Relaxed point defects in SeAl2O6 (P42/mnm)

Each is one defect in a periodic cell, named by the atoms that it adds and removes. Nearby atoms may have rearranged, and its site needn't be the most stable one. Unless it was free, the lattice is the bulk crystal's, which may come from another functional.

O in place of one Se atom (Al20O61Se9, charge -3, atomic moments summing to 0.9 μB), loosely relaxed in r2SCAN:
90
Lattice="0 4.3522 8.4404 8.7044 -4.3522 0 4.3522 8.7044 0" pbc="T T T"
Se 8.704 -0.016 0.002
O 9.999 1.31 0.004
O 11.703 3.03 0.003
Se 8.702 4.372 0.001
O 9.958 5.651 0.008
Al 2.143 2.137 1.336
Al 6.55 -2.193 1.413
O 5.204 -0.837 1.35
O 9.545 -0.783 1.373
O 3.573 0.832 1.36
O 7.872 0.841 1.359
Al 6.526 2.182 1.388
Al 10.867 2.171 1.431
O 5.212 3.535 1.367
O 9.518 3.528 1.371
O 3.536 5.214 1.371
O 7.852 5.186 1.356
Al 6.453 6.586 1.371
O 5.12 7.762 1.458
O 12.087 5.289 1.607
Al 4.33 8.734 2.717
Al 4.37 -0.015 2.818
Al 8.697 -0.001 2.85
O 3.02 2.999 2.82
Al 4.349 4.346 2.816
Al 8.691 4.371 2.837
O 7.3 -1.269 2.899
O 1.368 1.336 2.851
O 5.719 1.341 2.857
O 10.03 1.343 2.876
O 7.373 3.002 2.86
O 5.721 5.657 2.872
O 9.959 5.761 2.906
O 2.971 7.349 2.897
O 7.368 7.343 2.856
O 3.49 0.87 4.179
O 7.827 0.9 4.238
Se 2.183 2.164 4.182
Se 6.543 2.165 4.228
O 0.895 3.453 4.192
O 5.265 3.468 4.198
O 9.575 3.485 4.229
O 3.472 5.22 4.221
O 7.795 5.234 4.234
O 12.155 5.244 4.234
Se 2.171 6.53 4.244
Se 6.509 6.534 4.203
Se 10.872 6.533 4.222
O 5.216 7.79 4.198
O 9.572 7.833 4.236
O 3.088 2.945 5.516
O 5.769 9.964 5.51
O 5.662 1.373 5.56
O 10.054 1.36 5.569
O 7.352 3.019 5.581
Al 4.372 4.325 5.602
Al 8.692 4.362 5.619
O 5.698 5.694 5.575
O 10.019 5.701 5.583
O 3.008 7.357 5.598
O 7.351 7.361 5.57
O 11.68 7.351 5.562
Al 4.357 8.708 5.586
Al 8.692 8.717 5.6
Al 8.732 -0.027 5.716
O 0.945 3.391 6.824
O 7.769 0.777 6.976
Al 6.52 6.535 7.042
Al 10.876 6.516 7.019
Al 6.511 10.901 7.004
Al 6.585 2.104 7.061
O 5.209 3.503 7.082
O 9.549 3.569 7.07
O 3.574 5.179 7.054
O 7.869 5.201 7.085
Al 2.154 6.485 7.093
O 5.207 7.887 7.05
O 9.523 7.877 7.078
O 7.865 9.534 7.074
O 3.539 9.562 7.05
O 3.088 3.048 8.434
O 7.415 3.084 8.438
Se 4.347 4.336 8.43
O 5.653 5.646 8.435
O 1.4 5.746 8.433
O 7.416 7.42 8.436
O 3.119 7.47 8.432
O 12.716 8.366 8.436
Se 4.369 8.725 8.427
O 5.663 9.967 8.42

Al in place of one O atom (Al21O59Se10, charge +1), loosely relaxed in r2SCAN:
90
Lattice="0 4.3522 8.4404 8.7044 -4.3522 0 4.3522 8.7044 0" pbc="T T T"
Se 8.738 -4.269 0.005
O 3.049 -1.286 0.01
O 5.536 1.317 0.023
O 1.301 1.375 0.03
O 7.43 3.045 0.021
O 9.987 5.654 0.021
O 11.85 3.093 0.057
O 5.24 -0.745 1.292
O 7.839 0.83 1.339
Al 2.306 2.454 1.275
O 5.16 3.51 1.286
O 7.903 5.122 1.345
O 3.484 5.156 1.285
Al 6.501 -2.146 1.386
O 9.526 -0.817 1.383
Al 10.844 2.115 1.368
Al 6.524 2.212 1.395
O 9.571 3.501 1.351
O 12.225 5.271 1.37
Al 6.584 6.396 1.405
O 3.342 0.884 1.537
O 5.266 8.057 1.506
O 7.562 7.348 2.612
O 5.676 5.597 2.721
Al 4.61 -0.038 2.829
Al 8.627 0.056 2.829
O 2.969 3.115 2.819
Al 8.735 4.306 2.821
Al 4.362 4.373 2.77
O 2.943 7.256 2.83
Al 3.927 8.654 2.805
O 7.294 -1.284 2.857
O 10.009 1.316 2.863
O 5.715 1.377 2.854
O 7.366 3.007 2.868
O 10.042 5.7 2.857
Al 6.548 8.725 2.892
O 5.213 8.31 3.973
O 3.441 0.654 4.111
O 7.775 0.925 4.244
Se 6.515 2.21 4.236
Se 1.994 2.302 4.216
O 9.622 3.433 4.226
O 5.23 3.469 4.198
O 0.785 3.573 4.237
O 7.882 5.125 4.246
O 3.456 5.238 4.211
O 12.122 5.343 4.192
Se 2.15 6.471 4.225
Se 10.846 6.556 4.247
Se 6.591 6.317 4.347
O 9.618 7.796 4.262
O 2.987 2.988 5.516
O 3.06 7.358 5.513
Al 8.64 0.044 5.642
O 10.043 1.348 5.597
O 5.641 1.363 5.561
O 7.342 3.006 5.604
Al 4.334 4.328 5.589
Al 8.739 4.319 5.639
O 10.055 5.694 5.599
O 11.701 7.384 5.604
Al 8.645 8.654 5.625
Al 4.38 8.806 5.571
O 5.673 5.596 5.723
O 5.621 10.151 5.688
O 7.456 7.288 5.766
Al 2.196 6.556 7.006
O 5.213 7.928 7.037
Al 6.535 10.897 7.049
O 7.866 0.868 7.111
Al 6.489 2.171 7.051
O 5.129 3.487 7.083
O 9.549 3.515 7.09
O 0.862 3.606 7.116
O 3.456 5.146 7.076
O 7.852 5.143 7.107
Al 6.519 6.536 7.087
Al 10.896 6.547 7.062
O 9.598 7.912 7.111
O 7.884 9.545 7.101
O 3.513 9.564 7.064
O 3.124 7.443 8.316
O 7.417 3.056 8.437
Se 4.328 4.328 8.394
Se 8.673 4.348 8.432
O 9.974 5.64 8.426
Se 8.725 8.686 8.437
Se 4.389 8.752 8.384
O 5.628 10.057 8.437

Al in place of one O atom (Al21O59Se10, charge +3), loosely relaxed in r2SCAN:
90
Lattice="0 4.3522 8.4404 8.7044 -4.3522 0 4.3522 8.7044 0" pbc="T T T"
O 7.401 -1.311 0.037
O 10.003 1.197 0.031
O 1.345 1.322 0.024
O 5.619 1.281 -0.001
O 7.408 3.053 0.006
Se 8.701 4.311 0.019
O 10.039 5.583 0.024
O 5.673 5.668 0.015
O 11.791 3.137 0.063
O 5.15 -0.828 1.348
O 7.865 0.829 1.327
Al 2.43 2.322 1.273
O 5.174 3.544 1.329
O 3.534 5.211 1.334
Al 6.404 -2.171 1.384
O 3.508 0.85 1.364
Al 10.861 2.148 1.384
Al 6.475 2.201 1.387
O 9.523 3.477 1.367
O 7.907 5.171 1.371
Al 6.593 6.504 1.399
O 5.253 7.889 1.362
O 9.512 -0.991 1.562
O 12.408 5.305 1.57
O 7.246 -1.271 2.848
Al 4.357 0.001 2.806
O 3.078 2.979 2.83
Al 8.677 4.292 2.834
Al 4.349 4.369 2.806
Al 4.286 8.32 2.813
Al 8.806 -2.134 2.911
Al 8.628 0.325 2.871
O 5.681 1.339 2.866
O 10.045 1.359 2.866
O 7.334 2.985 2.862
O 11.619 2.967 2.86
O 5.695 5.723 2.864
O 10.048 5.671 2.902
O 7.403 7.332 2.868
O 9.346 -0.855 4.113
O 12.419 5.329 4.069
O 3.525 0.808 4.234
Se 2.285 2.02 4.23
Se 6.462 2.209 4.242
Se 10.854 2.154 4.247
O 9.563 3.423 4.232
O 5.223 3.488 4.211
O 7.827 5.214 4.223
O 3.447 5.258 4.205
Se 6.574 6.498 4.228
O 9.547 7.806 4.243
O 5.313 7.857 4.193
O 7.742 0.957 4.28
Se 10.718 6.564 4.28
O 2.982 3.004 5.518
O 3.002 7.411 5.532
Al 8.663 -0.002 5.604
O 5.656 1.349 5.595
O 10.052 1.318 5.578
O 7.3 3.025 5.599
Al 8.658 4.298 5.614
Al 4.345 4.367 5.596
O 10.071 5.625 5.589
O 5.687 5.713 5.566
O 7.383 7.328 5.589
O 11.65 7.351 5.579
Al 4.434 8.732 5.611
Al 8.705 8.683 5.67
O 5.756 10.014 5.676
Al 2.197 6.546 7.013
Al 6.511 6.532 7.049
O 7.904 0.859 7.114
Al 6.501 2.161 7.056
O 0.843 3.536 7.073
O 5.164 3.516 7.083
O 9.5 3.479 7.094
O 3.512 5.189 7.064
O 7.861 5.166 7.088
Al 10.902 6.516 7.092
O 9.543 7.823 7.112
O 5.199 7.888 7.083
O 7.906 9.526 7.12
O 3.566 9.597 7.064
Al 6.556 10.885 7.055
O 3.081 7.508 8.336
O 3.069 3.079 8.437
Se 8.648 4.331 8.409
Se 0.088 4.381 8.424
Se 4.34 4.354 8.415
Se 4.405 8.769 8.412

Al in place of one O atom (Al21O59Se10, charge +5), loosely relaxed in r2SCAN:
90
Lattice="0 4.3522 8.4404 8.7044 -4.3522 0 4.3522 8.7044 0" pbc="T T T"
O 7.391 -1.282 0.012
O 11.687 3.011 0.027
O 7.441 3.108 0.005
Se 8.763 4.327 0.006
O 10.009 5.646 0.017
O 2.975 -1.251 0.125
O 5.627 5.643 0.054
O 1.433 1.239 0.22
Al 2.227 -0.067 1.182
O 5.211 -0.738 1.336
O 7.844 0.851 1.343
Al 2.261 2.62 1.291
Al 6.513 -2.161 1.405
O 9.473 -0.816 1.385
O 3.577 0.998 1.436
Al 10.767 2.056 1.414
Al 6.591 2.257 1.424
O 5.168 3.534 1.36
O 9.559 3.479 1.362
O 3.459 5.108 1.361
O 7.966 5.133 1.389
O 12.197 5.175 1.393
O 5.062 7.836 1.432
Al 6.597 6.181 1.455
O 7.297 7.502 2.699
Al 8.613 0.023 2.832
Al 4.369 4.381 2.841
O 7.321 -1.318 2.87
Al 4.472 0.072 2.871
O 9.99 1.258 2.917
O 5.724 1.396 2.876
O 2.876 2.951 2.931
O 7.367 3.048 2.905
Al 8.76 4.319 2.853
O 5.678 5.72 2.907
O 10.06 5.696 2.872
O 2.894 7.232 2.865
Al 4.036 8.52 2.872
O 5.258 7.944 4.142
O 3.385 0.953 4.214
Se 6.534 2.208 4.242
O 0.87 3.359 4.232
O 5.201 3.473 4.223
O 3.425 5.196 4.226
O 7.815 5.337 4.19
O 12.227 5.281 4.188
Se 10.86 6.545 4.223
Se 6.526 6.585 4.231
O 9.555 7.828 4.229
O 7.8 0.891 4.256
Se 10.813 2.106 4.257
O 9.573 3.423 4.253
Se 2.271 2.318 4.458
O 10.056 5.668 5.549
O 7.35 7.452 5.54
Al 8.652 -0.013 5.627
O 10.045 1.268 5.635
O 5.668 1.38 5.58
O 7.335 3.038 5.587
Al 4.413 4.438 5.593
Al 8.69 4.353 5.615
O 5.688 5.8 5.57
O 3.005 7.322 5.554
O 11.687 7.354 5.584
Al 4.344 8.724 5.606
Al 8.723 8.733 5.647
O 3.044 3.101 5.736
O 5.732 10.093 5.654
Al 6.518 2.185 7.048
Al 2.168 6.538 7.038
Al 10.833 6.474 7.025
Al 6.596 6.627 7.027
O 7.844 0.848 7.109
O 9.488 3.47 7.11
O 5.235 3.563 7.073
O 3.579 5.207 7.132
O 7.854 5.2 7.062
O 5.22 7.926 7.069
O 9.547 7.867 7.079
O 3.554 9.584 7.076
O 7.903 9.575 7.135
O 0.774 3.536 7.167
Al 6.533 10.873 7.162
O 3.112 7.471 8.322
Se 8.643 4.362 8.421
Se 4.597 4.47 8.375
O 9.963 5.587 8.42
O 5.71 5.74 8.435
Se 12.823 8.631 8.426
Se 4.374 8.732 8.405

Al in place of one O atom (Al21O59Se10, charge -1), loosely relaxed in r2SCAN:
90
Lattice="0 4.3522 8.4404 8.7044 -4.3522 0 4.3522 8.7044 0" pbc="T T T"
Se 0.078 0.074 0.006
O 1.365 1.321 0.008
O 5.601 1.291 0.005
Se 8.679 4.323 0.003
O 9.963 5.592 0.007
O 5.656 5.678 0.008
O 11.838 3.175 0.095
O 5.106 -0.8 1.337
Al 2.411 2.335 1.328
O 5.198 3.538 1.301
O 9.49 3.476 1.349
O 7.823 5.136 1.332
O 3.563 5.208 1.339
Al 6.393 -2.146 1.384
O 3.486 0.858 1.379
O 7.852 0.984 1.407
Al 6.529 2.191 1.405
Al 10.844 2.154 1.359
Al 6.591 6.505 1.395
O 5.314 7.893 1.379
O 12.381 5.236 1.525
O 9.634 -1.252 1.838
O 7.298 -1.173 2.634
O 9.919 5.685 2.737
Al 4.366 0.009 2.826
Al 8.583 0.226 2.824
O 3.212 2.956 2.844
Al 8.713 4.344 2.794
Al 4.386 4.351 2.796
O 2.935 7.279 2.836
Al 4.334 8.266 2.8
O 10.043 1.314 2.858
O 5.647 1.386 2.88
O 7.301 3.068 2.886
O 5.73 5.681 2.851
O 7.426 7.313 2.866
Al 8.694 -2.158 2.985
O 3.987 9.518 3.991
O 9.259 -0.878 4.215
Se 2.287 2.067 4.24
Se 10.842 2.126 4.227
Se 6.48 2.227 4.239
O 9.588 3.436 4.185
O 5.233 3.509 4.239
O 3.476 5.247 4.185
O 7.84 5.205 4.227
Se 6.603 6.464 4.233
O 5.37 7.735 4.196
O 3.513 0.813 4.253
O 7.741 0.981 4.265
O 9.524 7.858 4.26
Se 10.675 6.558 4.359
O 10.074 1.272 5.544
O 2.991 3.024 5.543
O 3.041 7.381 5.49
Al 8.592 -0.017 5.641
O 5.647 1.373 5.599
O 7.294 3.037 5.59
Al 8.698 4.303 5.619
Al 4.337 4.382 5.598
O 5.711 5.676 5.58
O 7.393 7.314 5.597
Al 4.49 8.717 5.578
O 9.938 5.696 5.725
Al 8.698 8.702 5.673
O 5.785 9.996 5.713
O 11.604 7.487 5.796
O 9.524 3.41 6.897
Al 2.153 6.575 6.986
O 3.588 9.577 7.033
O 7.923 0.911 7.129
Al 6.486 2.166 7.061
O 5.124 3.526 7.071
O 0.863 3.572 7.1
O 7.827 5.132 7.074
O 3.502 5.218 7.061
Al 6.541 6.492 7.055
Al 10.905 6.556 7.121
O 5.196 7.85 7.07
O 9.51 7.875 7.117
O 7.865 9.547 7.102
Al 6.53 10.904 7.06
O 7.258 2.993 8.431
O 3.064 3.081 8.434
Se 8.658 4.283 8.393
Se 4.328 4.373 8.417
O 10.121 5.7 8.432
O 7.381 7.42 8.416
O 3.067 7.501 8.353
Se 4.393 8.76 8.394

Al in place of one O atom (Al21O59Se10, charge -3), loosely relaxed in r2SCAN:
90
Lattice="0 4.3522 8.4404 8.7044 -4.3522 0 4.3522 8.7044 0" pbc="T T T"
O 11.683 2.961 0.002
O 7.478 3.083 0.018
O 5.573 5.698 0
O 10.013 5.65 0.022
O 7.863 0.819 1.349
Al 10.843 2.132 1.326
Al 2.305 2.381 1.296
O 5.175 3.509 1.298
O 3.472 5.143 1.297
O 7.892 5.157 1.345
Al 6.524 -2.14 1.44
O 5.324 -0.799 1.389
O 9.529 -0.844 1.383
Al 6.538 2.195 1.356
O 9.55 3.518 1.366
Al 6.537 6.488 1.417
O 12.213 5.381 1.549
O 5.365 7.987 1.776
O 3.135 0.926 1.865
O 5.725 5.528 2.729
O 7.607 7.292 2.692
Al 4.558 -0.039 2.802
Al 8.649 0.043 2.814
O 10.012 1.335 2.836
O 5.698 1.384 2.846
O 7.359 3.01 2.847
O 2.928 3.201 2.824
Al 8.722 4.337 2.806
Al 4.353 4.37 2.754
O 2.934 7.288 2.816
Al 3.995 8.656 2.803
O 7.317 -1.261 2.923
O 10.007 5.72 2.906
Al 6.53 8.651 3.003
O 5.188 8.293 4.114
O 3.438 0.609 4.22
O 7.775 0.937 4.206
Se 10.861 2.145 4.2
Se 6.503 2.205 4.217
Se 2.016 2.292 4.216
O 5.218 3.467 4.18
O 9.606 3.454 4.195
O 0.793 3.58 4.213
O 3.489 5.286 4.169
O 12.101 5.334 4.225
Se 10.848 6.566 4.25
O 7.874 5.111 4.251
Se 6.584 6.298 4.333
O 9.631 7.82 4.275
O 5.642 1.369 5.544
O 10.011 1.395 5.525
O 3.009 2.971 5.481
O 3.029 7.403 5.486
Al 8.634 0.045 5.602
O 7.331 3.027 5.569
Al 4.332 4.335 5.571
Al 8.757 4.307 5.632
O 10.031 5.705 5.609
O 11.689 7.378 5.605
Al 8.646 8.639 5.643
Al 4.363 8.828 5.602
O 5.72 5.56 5.713
O 5.613 10.148 5.701
O 7.481 7.25 5.768
O 3.445 5.184 6.839
O 0.889 3.605 6.901
O 7.851 0.914 6.988
Al 6.492 2.174 7.037
O 5.12 3.463 7.049
Al 2.246 6.521 6.974
O 5.224 7.933 7.03
Al 6.483 10.935 7.04
O 9.573 3.5 7.064
O 7.883 5.125 7.081
Al 6.55 6.537 7.093
Al 10.873 6.536 7.075
O 9.581 7.919 7.097
O 3.466 9.513 7.06
O 7.879 9.554 7.092
O 3.167 7.416 8.344
O 2.942 2.981 8.426
O 7.427 3.048 8.419
Se 8.679 4.316 8.422
Se 4.291 4.354 8.369
Se 0.085 4.45 8.362
O 9.931 5.592 8.428
O 5.734 5.734 8.427
O 1.422 5.791 8.41
Se 4.384 8.738 8.392
Se 8.727 8.723 8.437

Al in place of one O atom (Al21O59Se10, charge +2, atomic moments summing to 0.9 μB), loosely relaxed in r2SCAN:
90
Lattice="0 4.3522 8.4404 8.7044 -4.3522 0 4.3522 8.7044 0" pbc="T T T"
Se 8.735 -4.267 0.002
O 3.054 -1.288 0.02
O 5.537 1.317 0.024
O 1.304 1.371 0.036
O 5.625 5.709 0.01
O 9.981 5.653 0.009
O 11.849 3.095 0.057
O 5.205 -0.77 1.307
O 7.837 0.84 1.334
Al 2.288 2.449 1.275
O 5.186 3.543 1.311
O 9.566 3.501 1.334
O 7.896 5.127 1.347
O 3.502 5.17 1.307
Al 6.505 -2.152 1.383
O 9.519 -0.81 1.378
Al 10.841 2.115 1.368
Al 6.536 2.224 1.391
O 12.232 5.259 1.375
Al 6.584 6.406 1.393
O 3.344 0.855 1.547
O 5.283 8.051 1.527
O 7.515 7.301 2.717
Al 4.635 -0.012 2.84
Al 8.624 0.058 2.825
O 5.727 1.394 2.85
O 2.957 3.096 2.82
Al 8.755 4.298 2.807
Al 4.336 4.353 2.79
O 5.698 5.634 2.806
O 2.94 7.253 2.834
Al 3.945 8.63 2.812
O 7.299 -1.289 2.855
O 10.001 1.32 2.865
O 7.372 3.023 2.868
O 10.05 5.695 2.858
Al 6.549 8.755 2.905
O 5.243 8.225 4.004
O 3.454 0.659 4.107
O 7.775 0.929 4.243
Se 10.846 2.118 4.226
Se 6.526 2.218 4.234
Se 1.978 2.3 4.222
O 9.618 3.438 4.225
O 5.233 3.478 4.199
O 0.784 3.571 4.236
O 7.878 5.141 4.235
O 3.447 5.231 4.21
O 12.153 5.331 4.187
Se 10.864 6.55 4.243
Se 6.611 6.301 4.308
O 9.624 7.79 4.258
O 2.98 2.98 5.515
O 3.054 7.355 5.514
Al 8.639 0.047 5.644
O 10.038 1.35 5.597
O 5.647 1.373 5.558
O 7.344 3.021 5.598
Al 4.315 4.319 5.585
Al 8.75 4.314 5.64
O 10.064 5.688 5.588
O 11.709 7.377 5.601
Al 8.669 8.68 5.609
Al 4.373 8.791 5.583
O 5.66 5.638 5.652
O 7.41 7.286 5.665
O 5.616 10.141 5.686
Al 6.494 2.18 7.048
Al 2.194 6.557 7.009
O 5.216 7.926 7.046
Al 6.527 10.896 7.049
O 7.866 0.873 7.113
O 5.136 3.507 7.077
O 9.547 3.519 7.096
O 0.864 3.606 7.119
O 3.461 5.15 7.075
O 7.849 5.159 7.088
Al 6.507 6.535 7.077
Al 10.897 6.546 7.059
O 9.571 7.896 7.089
O 7.869 9.535 7.084
O 3.514 9.558 7.076
O 3.135 7.436 8.333
O 7.405 3.07 8.436
Se 4.326 4.332 8.398
Se 8.67 4.357 8.428
O 9.975 5.64 8.423
O 7.425 7.403 8.438
Se 8.721 8.69 8.426
Se 4.386 8.752 8.396

Al in place of one O atom (Al21O59Se10, charge +4, atomic moments summing to 0.8 μB), loosely relaxed in r2SCAN:
90
Lattice="0 4.3522 8.4404 8.7044 -4.3522 0 4.3522 8.7044 0" pbc="T T T"
O 7.383 -1.273 0.014
O 11.687 3.031 0.023
O 7.439 3.1 0.001
O 5.636 5.649 0.034
O 10.018 5.641 0.018
O 2.972 -1.245 0.114
O 1.438 1.237 0.234
Al 2.23 -0.074 1.202
O 5.203 -0.75 1.342
Al 2.277 2.628 1.314
O 3.484 5.147 1.349
Al 6.512 -2.16 1.408
O 9.475 -0.816 1.388
O 7.85 0.851 1.353
O 3.581 0.99 1.44
Al 10.779 2.072 1.415
Al 6.593 2.255 1.426
O 5.186 3.547 1.351
O 9.557 3.484 1.357
O 7.966 5.136 1.383
O 12.206 5.185 1.395
Al 6.583 6.171 1.449
O 5.062 7.832 1.436
O 7.288 7.482 2.693
Al 4.335 4.349 2.842
O 7.317 -1.315 2.867
Al 8.629 0.02 2.858
Al 4.476 0.075 2.891
O 9.988 1.289 2.909
O 5.742 1.391 2.869
O 2.95 3.034 2.882
O 7.368 3.059 2.901
Al 8.759 4.322 2.852
O 5.671 5.7 2.907
O 10.071 5.686 2.872
O 2.895 7.255 2.866
Al 4.049 8.531 2.877
O 5.253 7.931 4.148
O 3.494 0.906 4.226
Se 6.535 2.213 4.244
O 0.833 3.466 4.245
O 5.217 3.472 4.226
O 3.429 5.228 4.23
O 7.819 5.333 4.19
O 12.236 5.29 4.189
Se 10.867 6.547 4.229
Se 6.51 6.562 4.237
O 9.571 7.8 4.232
O 7.796 0.918 4.259
Se 10.818 2.117 4.26
O 9.572 3.432 4.255
Se 2.164 2.212 4.358
O 7.344 7.43 5.545
Al 8.664 -0.004 5.618
O 10.043 1.302 5.646
O 5.692 1.373 5.59
O 2.989 3.045 5.649
O 7.337 3.051 5.593
Al 4.354 4.382 5.583
Al 8.693 4.356 5.619
O 10.065 5.659 5.556
O 5.674 5.772 5.575
O 3.004 7.346 5.558
O 11.687 7.359 5.594
Al 4.358 8.737 5.62
Al 8.717 8.741 5.63
O 5.687 10.059 5.716
Al 6.523 2.189 7.047
Al 10.836 6.477 7.027
Al 2.181 6.552 7.044
Al 6.581 6.613 7.026
O 7.855 0.863 7.112
O 5.207 3.539 7.071
O 9.49 3.474 7.121
O 3.563 5.192 7.125
O 7.858 5.202 7.069
O 5.204 7.904 7.082
O 9.544 7.865 7.073
O 3.537 9.572 7.089
O 7.912 9.575 7.136
Al 6.534 10.88 7.114
O 0.778 3.551 7.169
O 3.114 7.471 8.335
Se 8.647 4.366 8.432
Se 4.58 4.453 8.377
O 9.965 5.597 8.427
O 5.707 5.718 8.435
Se 12.837 8.643 8.426
Se 4.378 8.739 8.411
Se 8.76 8.679 8.439

Al in place of one O atom (Al21O59Se10, charge -2, atomic moments summing to 0.9 μB), loosely relaxed in r2SCAN:
90
Lattice="0 4.3522 8.4404 8.7044 -4.3522 0 4.3522 8.7044 0" pbc="T T T"
O 11.751 3.013 0.019
O 7.483 3.081 0.02
O 10.006 5.658 0.019
O 7.875 0.825 1.349
Al 10.849 2.129 1.34
Al 2.303 2.405 1.311
O 5.166 3.502 1.296
O 3.47 5.144 1.287
O 7.903 5.144 1.349
Al 6.505 -2.121 1.42
O 5.32 -0.788 1.396
O 9.532 -0.837 1.382
Al 6.537 2.194 1.359
O 9.57 3.518 1.359
Al 6.558 6.453 1.399
O 12.212 5.332 1.456
O 5.309 8.006 1.684
O 3.111 0.939 1.849
O 5.709 5.554 2.72
O 7.576 7.307 2.666
Al 4.549 -0.03 2.8
Al 8.649 0.046 2.824
O 10.01 1.332 2.844
O 5.697 1.386 2.847
O 2.928 3.212 2.836
Al 8.73 4.324 2.807
Al 4.356 4.378 2.756
O 2.932 7.28 2.819
Al 3.964 8.655 2.803
O 7.347 -1.296 2.901
O 7.363 3.006 2.851
O 10.035 5.702 2.888
Al 6.525 8.672 2.983
O 5.185 8.292 4.065
O 3.437 0.607 4.215
O 7.767 0.926 4.216
Se 10.855 2.136 4.209
Se 6.501 2.205 4.219
Se 2.017 2.302 4.221
O 9.61 3.448 4.2
O 5.221 3.473 4.185
O 0.796 3.587 4.236
O 7.884 5.114 4.246
O 3.483 5.287 4.177
O 12.109 5.336 4.208
Se 10.851 6.564 4.244
Se 6.594 6.3 4.34
O 9.636 7.813 4.258
O 9.999 1.391 5.544
O 2.997 2.978 5.498
O 3.026 7.401 5.486
Al 8.63 0.05 5.62
O 5.647 1.365 5.55
O 7.342 3.016 5.577
Al 4.329 4.342 5.575
Al 8.762 4.306 5.634
O 10.044 5.703 5.602
O 11.699 7.379 5.604
Al 8.656 8.637 5.639
Al 4.366 8.821 5.591
O 5.723 5.565 5.713
O 5.603 10.154 5.704
O 7.489 7.248 5.768
O 3.433 5.185 6.85
O 7.848 0.9 7.047
Al 6.478 2.192 7.04
O 0.86 3.599 6.986
Al 2.236 6.518 6.979
O 5.214 7.923 7.024
Al 6.5 10.906 7.049
O 5.118 3.475 7.051
O 9.578 3.504 7.077
O 7.896 5.134 7.085
Al 6.553 6.537 7.095
Al 10.891 6.542 7.069
O 9.604 7.919 7.102
O 3.471 9.517 7.062
O 7.885 9.542 7.089
O 3.149 7.403 8.342
Se 8.766 0.103 8.394
O 2.946 2.973 8.425
O 7.43 3.054 8.422
Se 8.685 4.329 8.424
Se 4.292 4.364 8.368
O 9.956 5.616 8.426
O 5.735 5.73 8.426
O 1.36 5.763 8.426
Se 4.383 8.729 8.389
Se 8.732 8.715 8.434
O 5.581 10.03 8.437

Al in place of one Se atom (Al21O60Se9, charge -3), loosely relaxed in r2SCAN:
90
Lattice="0 4.3522 8.4404 8.7044 -4.3522 0 4.3522 8.7044 0" pbc="T T T"
O 7.408 -1.263 0.003
Al 0.002 0 -0.001
Se 4.363 -0.028 0
Se 8.702 -0.014 0.005
O 5.653 1.286 -0.001
O 9.956 1.263 0.002
O 11.7 3.008 0.003
O 9.965 5.654 0.002
Al 2.153 2.141 1.349
Al 6.601 -2.243 1.412
O 5.211 -0.848 1.361
O 9.532 -0.819 1.377
O 3.562 0.823 1.365
O 7.863 0.83 1.371
Al 6.532 2.176 1.39
Al 10.904 2.208 1.357
O 5.2 3.52 1.361
O 9.498 3.528 1.369
O 3.527 5.172 1.37
O 7.849 5.199 1.36
O 12.194 5.214 1.426
Al 6.459 6.596 1.398
O 5.214 7.838 1.425
Al 4.352 8.704 2.725
Al 4.372 -0.019 2.827
Al 8.707 0.005 2.846
O 3.013 2.999 2.837
Al 4.352 4.342 2.819
Al 8.693 4.372 2.83
O 7.338 -1.314 2.894
O 1.357 1.349 2.865
O 5.706 1.343 2.858
O 10.049 1.353 2.851
O 7.36 3.012 2.859
O 5.723 5.661 2.882
O 10.016 5.725 2.893
O 7.393 7.332 2.882
O 2.995 7.35 2.879
O 3.473 0.875 4.199
O 7.825 0.902 4.226
Se 2.172 2.176 4.2
Se 6.539 2.171 4.222
O 0.894 3.473 4.219
O 5.242 3.461 4.204
O 9.583 3.479 4.222
O 3.477 5.224 4.217
O 7.819 5.243 4.235
O 12.166 5.231 4.22
Se 2.177 6.527 4.22
Se 6.521 6.532 4.216
Se 10.889 6.527 4.238
O 5.235 7.802 4.212
O 9.587 7.828 4.239
O 3.044 2.978 5.545
O 5.723 10.016 5.544
O 5.668 1.371 5.557
O 10.065 1.353 5.561
O 7.337 3.041 5.556
Al 4.367 4.332 5.608
Al 8.708 4.36 5.619
O 5.7 5.691 5.579
O 10.047 5.705 5.601
O 3.012 7.351 5.588
O 7.354 7.36 5.58
O 11.703 7.354 5.574
Al 4.353 8.698 5.593
Al 8.689 8.722 5.611
Al 8.71 -0.003 5.714
O 7.846 0.864 7.013
Al 6.602 2.107 7.04
O 0.867 3.487 7.013
Al 6.528 6.528 7.049
Al 6.46 10.946 7.027
O 5.211 3.505 7.079
O 9.534 3.532 7.069
O 3.562 5.175 7.07
O 7.86 5.183 7.078
Al 2.156 6.494 7.082
Al 10.907 6.562 7.09
O 5.197 7.873 7.067
O 9.498 7.88 7.074
O 3.528 9.523 7.062
O 7.85 9.551 7.077
O 3.096 3.049 8.436
O 1.36 5.696 8.436
O 3.104 7.44 8.436
O 7.407 7.418 8.439
Se 4.358 8.717 8.433
Se 8.698 8.732 8.439
O 5.653 9.966 8.435
